Relaxed structures from a DFT study of an adlayer of MeCp on Hf/N-terminated HfN(100)

They can include metastable forms and reference structures, such as a clean host or a free molecule. Learned potentials proposed many of the starting structures, and made any amorphous part.

A slab (C24H28Hf60N60), relaxed in rev-vdW-DF2 with the first 60 atoms held:
172
Lattice="13.205 0 0 -6.2141 11.6514 0 0 0 27.5" pbc="T T F"
N 0.01 0 6
Hf 8.166 0.388 6
N 3.117 0.777 6
Hf 11.273 1.165 6
N 6.224 1.554 6
Hf 1.175 1.942 6
N 9.331 2.33 6
Hf 4.282 2.719 6
N -0.767 3.107 6
Hf 7.389 3.495 6
N 2.34 3.884 6
Hf 10.496 4.272 6
N 5.447 4.661 6
Hf 0.398 5.049 6
N 8.554 5.437 6
Hf 3.505 5.826 6
N -1.544 6.214 6
Hf 6.613 6.603 6
N 1.563 6.991 6
Hf -3.485 7.379 6
N 4.671 7.768 6
Hf -0.378 8.156 6
N 7.778 8.544 6
Hf 2.729 8.933 6
N -2.32 9.321 6
Hf 5.836 9.71 6
N 0.787 10.098 6
Hf -4.262 10.486 6
N 3.894 10.875 6
Hf -1.155 11.263 6
Hf 0.01 0 8.265
N 8.166 0.388 8.265
Hf 3.117 0.777 8.265
N 11.273 1.165 8.265
Hf 6.224 1.554 8.265
N 1.175 1.942 8.265
Hf 9.331 2.33 8.265
N 4.282 2.719 8.265
Hf -0.767 3.107 8.265
N 7.389 3.495 8.265
Hf 2.34 3.884 8.265
N 10.496 4.272 8.265
Hf 5.447 4.661 8.265
N 0.398 5.049 8.265
Hf 8.554 5.437 8.265
N 3.505 5.826 8.265
Hf -1.544 6.214 8.265
N 6.613 6.603 8.265
Hf 1.563 6.991 8.265
N -3.485 7.379 8.265
Hf 4.671 7.768 8.265
N -0.378 8.156 8.265
Hf 7.778 8.544 8.265
N 2.729 8.933 8.265
Hf -2.32 9.321 8.265
N 5.836 9.71 8.265
Hf 0.787 10.098 8.265
N -4.262 10.486 8.265
Hf 3.894 10.875 8.265
N -1.155 11.263 8.265
Hf 8.149 0.358 10.527
Hf 4.299 2.749 10.527
Hf 7.362 3.516 10.534
Hf 10.507 4.275 10.503
Hf 0.386 5.043 10.52
Hf 3.537 5.8 10.517
Hf 6.609 6.574 10.53
Hf -3.485 7.379 10.534
Hf -0.375 8.185 10.53
Hf 2.697 8.959 10.517
Hf 5.848 9.715 10.52
Hf -4.272 10.484 10.503
Hf -1.128 11.242 10.534
N 3.13 0.778 10.579
Hf 11.288 1.167 10.554
N 6.224 1.554 10.575
Hf 1.16 1.94 10.554
N 9.319 2.329 10.579
N -0.767 3.111 10.583
N 2.333 3.882 10.552
N 5.452 4.662 10.637
N 8.563 5.436 10.585
N -1.539 6.226 10.588
N 1.569 6.984 10.574
N 4.665 7.774 10.574
N 7.773 8.533 10.588
N -2.329 9.323 10.585
N 0.782 10.097 10.637
N 3.902 10.877 10.552
N -6.203 11.648 10.583
Hf 3.093 0.777 12.709
Hf 6.224 1.554 12.707
Hf 9.355 2.33 12.709
Hf 2.354 3.889 12.709
N 10.486 4.272 12.721
Hf 8.563 5.432 12.739
Hf 1.552 7.019 12.686
Hf 4.683 7.74 12.686
Hf -2.329 9.327 12.739
N -4.252 10.487 12.721
Hf 3.881 10.87 12.709
N 8.161 0.388 12.777
N 4.288 2.72 12.777
Hf -0.778 3.12 12.802
N 7.391 3.49 12.804
N 0.434 5.067 12.765
N 3.503 5.83 12.766
Hf -1.555 6.193 12.803
N 6.609 6.603 12.787
N -3.485 7.379 12.808
N -0.374 8.156 12.787
Hf 7.79 8.566 12.803
N 2.731 8.928 12.766
N 5.8 9.692 12.765
N -1.157 11.269 12.805
Hf -6.192 11.639 12.803
N 11.264 1.161 12.882
N 1.184 1.946 12.882
Hf 5.446 4.66 13.312
Hf 0.789 10.099 13.312
H 2.368 3.375 15.11
H 2.166 5.173 15.147
H 4.071 9.595 15.143
H 3.863 11.393 15.107
H 3.244 1.039 15.173
H 9.221 2.063 15.178
C -0.994 5.326 15.347
H -0.022 5.815 15.348
C 7.225 9.446 15.349
C -1.218 3.907 15.423
H 6.25 8.963 15.35
C -5.748 10.863 15.424
C 4.189 4.506 15.491
C 4.877 5.761 15.508
C -2.236 5.97 15.496
H 4.395 6.74 15.547
H 1.848 8.022 15.547
C 8.462 8.793 15.493
C 1.363 8.999 15.509
C 2.046 10.256 15.49
H 7.447 0.691 15.603
H 4.995 2.417 15.604
H -0.439 3.159 15.614
C 5.186 3.489 15.571
C 6.457 4.107 15.643
C 2.711 4.32 15.586
C 6.27 5.507 15.604
H 7.045 6.268 15.637
H -2.397 7.043 15.588
H 8.616 7.719 15.586
H -0.804 8.485 15.639
C -0.032 9.248 15.606
C 3.523 10.447 15.584
C -0.223 10.647 15.643
C 1.045 11.27 15.57
H 6.684 11.616 15.617
H 7.41 3.589 15.674
C 10.603 3.712 15.69
C 9.972 4.968 15.694
C -3.738 9.789 15.689
C -4.361 11.049 15.687
H -1.178 11.162 15.675
H -2.699 9.591 15.95
C 2.511 0.714 15.953
H 1.765 1.517 16.032
H 10.703 1.592 16.035
C 9.954 2.391 15.957
H 8.932 5.159 15.957
H 2.362 4.237 16.632
H 3.874 10.53 16.629
H 3.1 0.699 16.886
H 9.366 2.403 16.89

A slab (C24H28Hf60N60), relaxed in rev-vdW-DF2 with the first 60 atoms held:
172
Lattice="13.205 0 0 -6.2141 11.6514 0 0 0 27.5" pbc="T T F"
N 0.01 0 6
Hf 8.166 0.388 6
N 3.117 0.777 6
Hf 11.273 1.165 6
N 6.224 1.554 6
Hf 1.175 1.942 6
N 9.331 2.33 6
Hf 4.282 2.719 6
N -0.767 3.107 6
Hf 7.389 3.495 6
N 2.34 3.884 6
Hf 10.496 4.272 6
N 5.447 4.661 6
Hf 0.398 5.049 6
N 8.554 5.437 6
Hf 3.505 5.826 6
N -1.544 6.214 6
Hf 6.613 6.603 6
N 1.563 6.991 6
Hf -3.485 7.379 6
N 4.671 7.768 6
Hf -0.378 8.156 6
N 7.778 8.544 6
Hf 2.729 8.933 6
N -2.32 9.321 6
Hf 5.836 9.71 6
N 0.787 10.098 6
Hf -4.262 10.486 6
N 3.894 10.875 6
Hf -1.155 11.263 6
Hf 0.01 0 8.265
N 8.166 0.388 8.265
Hf 3.117 0.777 8.265
N 11.273 1.165 8.265
Hf 6.224 1.554 8.265
N 1.175 1.942 8.265
Hf 9.331 2.33 8.265
N 4.282 2.719 8.265
Hf -0.767 3.107 8.265
N 7.389 3.495 8.265
Hf 2.34 3.884 8.265
N 10.496 4.272 8.265
Hf 5.447 4.661 8.265
N 0.398 5.049 8.265
Hf 8.554 5.437 8.265
N 3.505 5.826 8.265
Hf -1.544 6.214 8.265
N 6.613 6.603 8.265
Hf 1.563 6.991 8.265
N -3.485 7.379 8.265
Hf 4.671 7.768 8.265
N -0.378 8.156 8.265
Hf 7.778 8.544 8.265
N 2.729 8.933 8.265
Hf -2.32 9.321 8.265
N 5.836 9.71 8.265
Hf 0.787 10.098 8.265
N -4.262 10.486 8.265
Hf 3.894 10.875 8.265
N -1.155 11.263 8.265
Hf 8.156 0.371 10.534
Hf 11.281 1.169 10.535
Hf 4.299 2.752 10.53
Hf 7.369 3.51 10.539
Hf 10.498 4.256 10.498
Hf 0.394 5.036 10.53
Hf 3.533 5.8 10.519
Hf 6.606 6.572 10.528
Hf -3.494 7.384 10.537
Hf -0.367 8.197 10.524
Hf 2.696 8.957 10.519
Hf 5.848 9.709 10.521
Hf -4.268 10.48 10.501
Hf -1.126 11.245 10.534
N 3.131 0.778 10.578
N 6.224 1.556 10.579
Hf 1.161 1.94 10.553
N 9.321 2.325 10.607
N -0.77 3.103 10.575
N 2.336 3.879 10.551
N 5.452 4.66 10.634
N 8.562 5.433 10.576
N -1.542 6.223 10.581
N 1.567 6.985 10.575
N 4.663 7.773 10.576
N 7.771 8.532 10.582
N -2.325 9.324 10.582
N 0.787 10.105 10.639
N 3.903 10.878 10.559
N -6.206 11.646 10.579
Hf 3.092 0.777 12.708
Hf 6.229 1.558 12.711
Hf 2.346 3.889 12.712
N 10.5 4.278 12.705
Hf 8.553 5.433 12.722
Hf -1.551 6.198 12.724
Hf 1.549 7.018 12.69
Hf 4.683 7.737 12.69
Hf -2.329 9.325 12.739
N -4.249 10.484 12.72
Hf 3.877 10.864 12.712
N 8.17 0.399 12.775
N 11.273 1.13 12.79
Hf 9.376 2.358 12.809
N 4.286 2.722 12.781
Hf -0.765 3.107 12.798
N 7.387 3.495 12.803
N 0.409 5.069 12.832
N 3.501 5.828 12.765
N 6.604 6.599 12.785
N -3.476 7.366 12.837
N -0.373 8.164 12.786
Hf 7.793 8.56 12.802
N 2.728 8.928 12.773
N 5.802 9.689 12.768
N -1.157 11.273 12.799
Hf -6.184 11.625 12.787
N 1.184 1.937 12.884
Hf 5.437 4.663 13.32
Hf 0.788 10.115 13.313
H 2.308 3.478 15.136
H -0.686 6.396 15.131
H 4.099 9.787 15.127
H 3.795 11.578 15.092
H 3.23 1.036 15.174
H 2.137 5.277 15.194
C 7.272 9.383 15.349
H 11.504 1.43 15.391
C 11.168 2.462 15.39
C 9.815 2.896 15.44
C -1.194 3.595 15.439
H 6.309 8.874 15.363
C -5.739 10.807 15.422
H 7.408 0.791 15.546
C 4.159 4.563 15.499
C 4.888 5.795 15.502
H 4.441 6.79 15.537
C -4.677 8.769 15.503
C 1.382 9.1 15.536
C 2.042 10.368 15.484
C 1.023 11.367 15.54
H 4.892 2.451 15.629
C 5.12 3.515 15.591
H -0.11 3.573 15.569
C 9.849 4.323 15.622
C 2.678 4.412 15.615
C -2.027 4.749 15.613
C 6.274 5.493 15.602
H 7.076 6.226 15.638
H 8.712 7.698 15.59
H 1.881 8.132 15.59
C -0.018 9.331 15.624
C 3.512 10.614 15.57
C -0.232 10.727 15.632
H 6.674 11.535 15.624
H 8.98 2.241 15.698
H 7.341 3.537 15.703
C 6.41 4.088 15.658
H -2.336 6.891 15.655
H -0.784 8.566 15.67
C -3.701 9.792 15.691
C -4.36 11.036 15.683
H -1.196 11.224 15.651
H 8.991 4.971 15.808
C -1.536 6.15 15.807
C 2.472 0.723 15.935
H -2.657 9.624 15.948
H 1.709 1.512 15.959
H 3.868 10.711 16.611
H 2.354 4.319 16.668
H -1.129 6.315 16.821
H 3.026 0.748 16.889

A slab (C24H28Hf60N60), relaxed in rev-vdW-DF2 with the first 60 atoms held:
172
Lattice="13.205 0 0 -6.2141 11.6514 0 0 0 27.5" pbc="T T F"
N 0.01 0 6
Hf 8.166 0.388 6
N 3.117 0.777 6
Hf 11.273 1.165 6
N 6.224 1.554 6
Hf 1.175 1.942 6
N 9.331 2.33 6
Hf 4.282 2.719 6
N -0.767 3.107 6
Hf 7.389 3.495 6
N 2.34 3.884 6
Hf 10.496 4.272 6
N 5.447 4.661 6
Hf 0.398 5.049 6
N 8.554 5.437 6
Hf 3.505 5.826 6
N -1.544 6.214 6
Hf 6.613 6.603 6
N 1.563 6.991 6
Hf -3.485 7.379 6
N 4.671 7.768 6
Hf -0.378 8.156 6
N 7.778 8.544 6
Hf 2.729 8.933 6
N -2.32 9.321 6
Hf 5.836 9.71 6
N 0.787 10.098 6
Hf -4.262 10.486 6
N 3.894 10.875 6
Hf -1.155 11.263 6
Hf 0.01 0 8.265
N 8.166 0.388 8.265
Hf 3.117 0.777 8.265
N 11.273 1.165 8.265
Hf 6.224 1.554 8.265
N 1.175 1.942 8.265
Hf 9.331 2.33 8.265
N 4.282 2.719 8.265
Hf -0.767 3.107 8.265
N 7.389 3.495 8.265
Hf 2.34 3.884 8.265
N 10.496 4.272 8.265
Hf 5.447 4.661 8.265
N 0.398 5.049 8.265
Hf 8.554 5.437 8.265
N 3.505 5.826 8.265
Hf -1.544 6.214 8.265
N 6.613 6.603 8.265
Hf 1.563 6.991 8.265
N -3.485 7.379 8.265
Hf 4.671 7.768 8.265
N -0.378 8.156 8.265
Hf 7.778 8.544 8.265
N 2.729 8.933 8.265
Hf -2.32 9.321 8.265
N 5.836 9.71 8.265
Hf 0.787 10.098 8.265
N -4.262 10.486 8.265
Hf 3.894 10.875 8.265
N -1.155 11.263 8.265
Hf 8.156 0.383 10.5
Hf 11.302 1.143 10.531
Hf 1.162 1.917 10.525
Hf 4.299 2.718 10.544
Hf 7.373 3.488 10.545
Hf 10.516 4.301 10.519
Hf 0.373 5.071 10.53
Hf 3.515 5.83 10.488
Hf 6.603 6.601 10.527
Hf -3.453 7.36 10.523
Hf -0.386 8.127 10.536
Hf 2.727 8.935 10.54
Hf 5.842 9.74 10.535
Hf -4.296 10.511 10.525
Hf -1.146 11.264 10.527
N 0.008 0.003 10.639
N 3.125 0.779 10.559
N 6.223 1.545 10.576
N 9.344 2.33 10.579
N -0.765 3.106 10.569
N 2.332 3.883 10.589
N 5.449 4.662 10.575
N 8.55 5.435 10.567
N -1.54 6.214 10.633
N 1.571 6.991 10.575
N 4.675 7.781 10.594
N 7.781 8.539 10.583
N -2.327 9.33 10.575
N 0.782 10.085 10.59
N 3.887 10.876 10.588
N 8.178 0.385 12.712
Hf 3.103 0.776 12.717
Hf 9.303 2.328 12.708
Hf -0.763 3.111 12.703
Hf 2.378 3.91 12.725
Hf 8.569 5.441 12.705
N 3.517 5.829 12.672
Hf 1.564 6.99 12.727
Hf 7.756 8.573 12.701
Hf -2.31 9.286 12.695
Hf 3.891 10.878 12.741
N 11.269 1.176 12.792
Hf 6.24 1.54 12.799
N 1.178 1.958 12.764
N 10.497 4.264 12.755
Hf 5.444 4.66 12.785
N 0.409 5.044 12.787
N 6.633 6.618 12.799
N -3.481 7.377 12.784
Hf 4.649 7.732 12.798
N -0.388 8.147 12.807
N 2.731 8.93 12.832
N 5.84 9.717 12.802
Hf 0.801 10.123 12.803
N -4.266 10.485 12.782
N -1.19 11.245 12.773
N 4.276 2.708 12.854
N 7.401 3.499 12.878
Hf 0.011 0.036 13.317
Hf -1.543 6.176 13.321
H -2.902 11.466 15.062
H 2.992 1.593 15.198
H 9.468 2.744 15.192
H -3.932 8.281 15.256
C 0.296 11.07 15.343
C 6.676 0.849 15.383
C 4.189 7.114 15.436
H -0.659 10.549 15.354
C 1.247 0.344 15.493
C 0.239 1.353 15.53
H 0.43 2.426 15.524
H -1.681 3.781 15.503
C -1.61 4.868 15.498
C 4.617 4.856 15.454
C 3.196 5.04 15.462
C -2.711 5.778 15.491
C 5.224 6.136 15.51
C 2.937 6.421 15.457
H 7.02 7.342 15.463
H -2.44 9.249 15.475
C 1.56 10.479 15.523
C 2.719 0.591 15.587
C 12.18 0.73 15.623
C 8.053 1.107 15.649
H 11.223 1.241 15.627
H 5.866 1.563 15.572
H 2.461 4.236 15.581
H 0.583 5.221 15.622
H 9.44 5.508 15.55
C -0.422 5.626 15.609
H 7.307 5.587 15.582
H 1.962 6.903 15.56
C -2.186 7.102 15.601
H 1.765 9.413 15.631
H -5.168 9.765 15.646
C -5.644 10.736 15.562
C 6.163 10.983 15.632
H 5.134 3.914 15.651
C -0.772 6.994 15.657
H -0.089 7.839 15.731
H 4.319 8.172 15.678
H 5.392 10.218 15.688
C 2.513 11.524 15.698
H 7.889 3.251 15.82
C -2.982 8.342 15.808
C 8.649 2.461 15.896
C 6.641 6.405 15.902
H 3.558 11.378 15.965
H 3.087 0.573 16.629
H 9.117 2.526 16.893
H -3.223 8.506 16.873
H 6.728 6.491 17

A slab (C24H28Hf60N60), relaxed in rev-vdW-DF2 with the first 60 atoms held:
172
Lattice="13.205 0 0 -6.2141 11.6514 0 0 0 27.5" pbc="T T F"
N 0.01 0 6
Hf 8.166 0.388 6
N 3.117 0.777 6
Hf 11.273 1.165 6
N 6.224 1.554 6
Hf 1.175 1.942 6
N 9.331 2.33 6
Hf 4.282 2.719 6
N -0.767 3.107 6
Hf 7.389 3.495 6
N 2.34 3.884 6
Hf 10.496 4.272 6
N 5.447 4.661 6
Hf 0.398 5.049 6
N 8.554 5.437 6
Hf 3.505 5.826 6
N -1.544 6.214 6
Hf 6.613 6.603 6
N 1.563 6.991 6
Hf -3.485 7.379 6
N 4.671 7.768 6
Hf -0.378 8.156 6
N 7.778 8.544 6
Hf 2.729 8.933 6
N -2.32 9.321 6
Hf 5.836 9.71 6
N 0.787 10.098 6
Hf -4.262 10.486 6
N 3.894 10.875 6
Hf -1.155 11.263 6
Hf 0.01 0 8.265
N 8.166 0.388 8.265
Hf 3.117 0.777 8.265
N 11.273 1.165 8.265
Hf 6.224 1.554 8.265
N 1.175 1.942 8.265
Hf 9.331 2.33 8.265
N 4.282 2.719 8.265
Hf -0.767 3.107 8.265
N 7.389 3.495 8.265
Hf 2.34 3.884 8.265
N 10.496 4.272 8.265
Hf 5.447 4.661 8.265
N 0.398 5.049 8.265
Hf 8.554 5.437 8.265
N 3.505 5.826 8.265
Hf -1.544 6.214 8.265
N 6.613 6.603 8.265
Hf 1.563 6.991 8.265
N -3.485 7.379 8.265
Hf 4.671 7.768 8.265
N -0.378 8.156 8.265
Hf 7.778 8.544 8.265
N 2.729 8.933 8.265
Hf -2.32 9.321 8.265
N 5.836 9.71 8.265
Hf 0.787 10.098 8.265
N -4.262 10.486 8.265
Hf 3.894 10.875 8.265
N -1.155 11.263 8.265
Hf 8.157 0.381 10.497
Hf 11.305 1.145 10.524
Hf 1.167 1.926 10.53
Hf 4.292 2.724 10.537
Hf 7.369 3.49 10.542
Hf 10.515 4.302 10.52
Hf 0.38 5.066 10.537
Hf 3.507 5.813 10.498
Hf 6.607 6.592 10.534
Hf -3.454 7.36 10.521
Hf -0.389 8.127 10.535
Hf 2.718 8.935 10.543
Hf 5.848 9.748 10.522
Hf -4.296 10.509 10.522
Hf -1.145 11.259 10.527
N 0.012 0.007 10.636
N 3.126 0.779 10.563
N 6.219 1.547 10.576
N 9.342 2.332 10.589
N -0.765 3.109 10.572
N 2.331 3.88 10.608
N 5.444 4.658 10.574
N 8.552 5.433 10.569
N -1.54 6.212 10.635
N 1.568 6.988 10.583
N 4.672 7.776 10.579
N 7.781 8.537 10.582
N -2.329 9.33 10.571
N 0.779 10.085 10.586
N 3.891 10.877 10.574
N 8.188 0.392 12.718
Hf 3.097 0.765 12.713
Hf 9.305 2.315 12.71
Hf -0.76 3.111 12.701
Hf 8.564 5.442 12.711
N 3.509 5.835 12.703
Hf 1.555 6.992 12.733
Hf 4.662 7.749 12.73
Hf 7.754 8.571 12.7
Hf -2.309 9.281 12.7
Hf 3.898 10.875 12.721
N 11.268 1.177 12.775
Hf 6.237 1.532 12.791
N 1.181 1.958 12.767
N 4.279 2.682 12.794
Hf 2.391 3.917 12.81
N 10.495 4.259 12.761
Hf 5.449 4.664 12.796
N 0.4 5.046 12.797
N 6.625 6.621 12.844
N -3.487 7.378 12.765
N -0.391 8.151 12.8
N 5.842 9.717 12.784
Hf 0.812 10.132 12.802
N -4.272 10.485 12.778
N -1.19 11.24 12.779
N 7.4 3.491 12.866
N 2.73 8.929 12.854
Hf -0.001 0.031 13.306
Hf -1.564 6.182 13.313
H -2.966 11.292 15.049
H 4.197 8.514 15.059
H -3.602 8.732 15.109
C 6.504 0.723 15.345
H 3.011 1.423 15.254
H -1.929 9.383 15.282
H -0.15 10.162 15.304
C 0.595 10.96 15.271
H 4.642 3.083 15.392
H 7.689 3.53 15.353
C 4.257 4.099 15.375
C 2.88 4.469 15.424
C 5.037 5.272 15.45
C 1.214 0.266 15.506
H 5.491 1.117 15.469
C 0.301 1.358 15.524
H 0.582 2.408 15.498
C -2.856 6.028 15.477
H 9.26 5.962 15.514
C -2.099 7.243 15.518
C 2.697 0.419 15.608
C 12.193 0.858 15.581
H 11.291 1.459 15.55
H 10.992 3.886 15.563
C -1.943 4.94 15.565
H 6.122 5.314 15.565
C -0.637 5.465 15.643
C 2.843 5.893 15.616
C 4.154 6.384 15.617
C -0.725 6.879 15.607
C 7.417 10.72 15.555
C 1.954 10.8 15.621
C 6.04 11.098 15.59
H 2.083 3.778 15.706
H 0.28 4.888 15.685
H 0.1 7.585 15.678
C -2.647 8.622 15.651
H 7.796 9.707 15.671
H 2.467 9.845 15.735
H 5.193 10.421 15.66
C 7.681 1.394 15.777
H 1.951 6.487 15.82
C 4.6 7.801 15.817
H 5.698 7.879 15.807
C 8.704 0.426 15.9
C 7.795 2.831 16.2
H 9.7 0.621 16.288
H 3.063 0.353 16.649
H 8.769 3.019 16.679
H -2.843 8.903 16.702
H 4.251 8.213 16.78
H 7.013 3.093 16.931

A slab (C30H35Hf60N60), relaxed in rev-vdW-DF2 with the first 60 atoms held:
185
Lattice="13.205 0 0 -6.2141 11.6514 0 0 0 27.5" pbc="T T F"
N 0.01 0 6
Hf 8.166 0.388 6
N 3.117 0.777 6
Hf 11.273 1.165 6
N 6.224 1.554 6
Hf 1.175 1.942 6
N 9.331 2.33 6
Hf 4.282 2.719 6
N -0.767 3.107 6
Hf 7.389 3.495 6
N 2.34 3.884 6
Hf 10.496 4.272 6
N 5.447 4.661 6
Hf 0.398 5.049 6
N 8.554 5.437 6
Hf 3.505 5.826 6
N -1.544 6.214 6
Hf 6.613 6.603 6
N 1.563 6.991 6
Hf -3.485 7.379 6
N 4.671 7.768 6
Hf -0.378 8.156 6
N 7.778 8.544 6
Hf 2.729 8.933 6
N -2.32 9.321 6
Hf 5.836 9.71 6
N 0.787 10.098 6
Hf -4.262 10.486 6
N 3.894 10.875 6
Hf -1.155 11.263 6
Hf 0.01 0 8.265
N 8.166 0.388 8.265
Hf 3.117 0.777 8.265
N 11.273 1.165 8.265
Hf 6.224 1.554 8.265
N 1.175 1.942 8.265
Hf 9.331 2.33 8.265
N 4.282 2.719 8.265
Hf -0.767 3.107 8.265
N 7.389 3.495 8.265
Hf 2.34 3.884 8.265
N 10.496 4.272 8.265
Hf 5.447 4.661 8.265
N 0.398 5.049 8.265
Hf 8.554 5.437 8.265
N 3.505 5.826 8.265
Hf -1.544 6.214 8.265
N 6.613 6.603 8.265
Hf 1.563 6.991 8.265
N -3.485 7.379 8.265
Hf 4.671 7.768 8.265
N -0.378 8.156 8.265
Hf 7.778 8.544 8.265
N 2.729 8.933 8.265
Hf -2.32 9.321 8.265
N 5.836 9.71 8.265
Hf 0.787 10.098 8.265
N -4.262 10.486 8.265
Hf 3.894 10.875 8.265
N -1.155 11.263 8.265
Hf 8.17 0.389 10.474
Hf 11.279 1.165 10.529
Hf 1.19 1.945 10.518
Hf 4.271 2.707 10.524
Hf 7.372 3.48 10.528
Hf 10.506 4.274 10.527
Hf 0.402 5.056 10.536
Hf 3.518 5.83 10.517
Hf 6.588 6.601 10.514
Hf -3.484 7.384 10.518
Hf -0.385 8.152 10.51
Hf 2.745 8.941 10.538
Hf 5.837 9.723 10.517
Hf -4.265 10.475 10.527
Hf -1.172 11.249 10.547
N 0.021 0.007 10.595
N 3.11 0.765 10.621
N 6.214 1.538 10.591
N 9.331 2.332 10.589
N -0.757 3.108 10.585
N 2.348 3.893 10.591
N 5.44 4.649 10.608
N 8.543 5.433 10.575
N -1.549 6.217 10.588
N 1.573 7.002 10.596
N 4.677 7.779 10.591
N 7.767 8.538 10.619
N -2.324 9.31 10.603
N 0.787 10.096 10.595
N 3.899 10.886 10.604
N 8.165 0.396 12.631
N 4.281 2.657 12.743
Hf -0.764 3.122 12.727
Hf 8.547 5.41 12.692
N 6.615 6.552 12.744
Hf 1.565 7.001 12.738
N -3.553 7.355 12.737
Hf 0.014 0.028 12.829
Hf 3.096 0.751 12.844
N 11.294 1.185 12.827
Hf 6.247 1.518 12.763
N 1.19 1.985 12.755
Hf 9.314 2.309 12.79
N 7.371 3.491 12.821
Hf 2.349 3.912 12.822
N 10.488 4.271 12.847
Hf 5.421 4.632 12.834
N 3.523 5.873 12.753
Hf -1.528 6.218 12.819
Hf 4.678 7.801 12.834
N -0.351 8.157 12.759
Hf 7.74 8.523 12.826
Hf -2.299 9.273 12.824
N 5.842 9.768 12.754
Hf 0.803 10.111 12.764
N -4.257 10.422 12.755
Hf 3.875 10.906 12.794
N 0.41 5.061 12.86
N 2.741 8.941 12.857
N -1.175 11.235 12.853
H 2.672 3.051 15.003
H 5.14 6.849 14.966
H 7.396 10.713 15.004
C 0.833 0.071 15.127
H 5.27 3.146 15.083
C 3.206 4.01 15.136
C 5.545 7.865 15.112
H -2.901 6.212 15.167
C -2.081 6.933 15.224
H -3.216 11.083 15.25
C 9.386 0.168 15.332
C 4.658 4.028 15.283
H 7.704 7.217 15.3
C -2.256 8.37 15.254
H -3.24 8.852 15.264
C 1.96 11.084 15.349
C 2.264 0.235 15.377
C 7.094 0.356 15.377
C 9.067 1.571 15.367
C 7.642 1.66 15.388
H 10.947 2.713 15.41
C 6.966 8.016 15.439
H 1.879 10.001 15.443
H 6.04 0.106 15.488
H 4.164 11.402 15.539
H 7.1 2.585 15.578
H 9.491 3.657 15.793
C -0.815 6.65 15.784
C 0.174 1.041 15.926
C 9.962 2.668 15.902
C 4.847 8.791 15.934
C -1.094 8.907 15.865
H 12.299 1.151 16.012
C 2.704 4.987 16.029
H -0.419 5.649 15.961
H 3.766 8.908 15.968
H -0.944 9.955 16.123
H 7.143 5.004 16.201
H 1.651 5.213 16.181
H 1.985 7.824 16.232
C -0.196 7.865 16.17
C 4.98 4.962 16.296
C 2.414 1.244 16.358
C 7.063 8.959 16.491
H 4.57 1.324 16.555
C 1.133 1.781 16.631
C 3.78 5.585 16.705
C 5.767 9.482 16.726
C 6.325 5.154 16.925
C 1.114 7.992 16.888
H 10.156 2.514 16.979
C 3.659 1.557 17.125
H -4.152 8.524 17.22
H -4.538 10.261 17.172
H 0.937 2.615 17.306
H 1.221 8.987 17.343
H 3.707 2.614 17.425
H 6.437 6.158 17.355
H 3.72 6.404 17.421
C 8.248 9.258 17.355
H 5.535 10.267 17.448
H 6.474 4.42 17.737
H 1.195 7.247 17.695
H 3.688 0.948 18.045
H 7.944 9.231 18.413
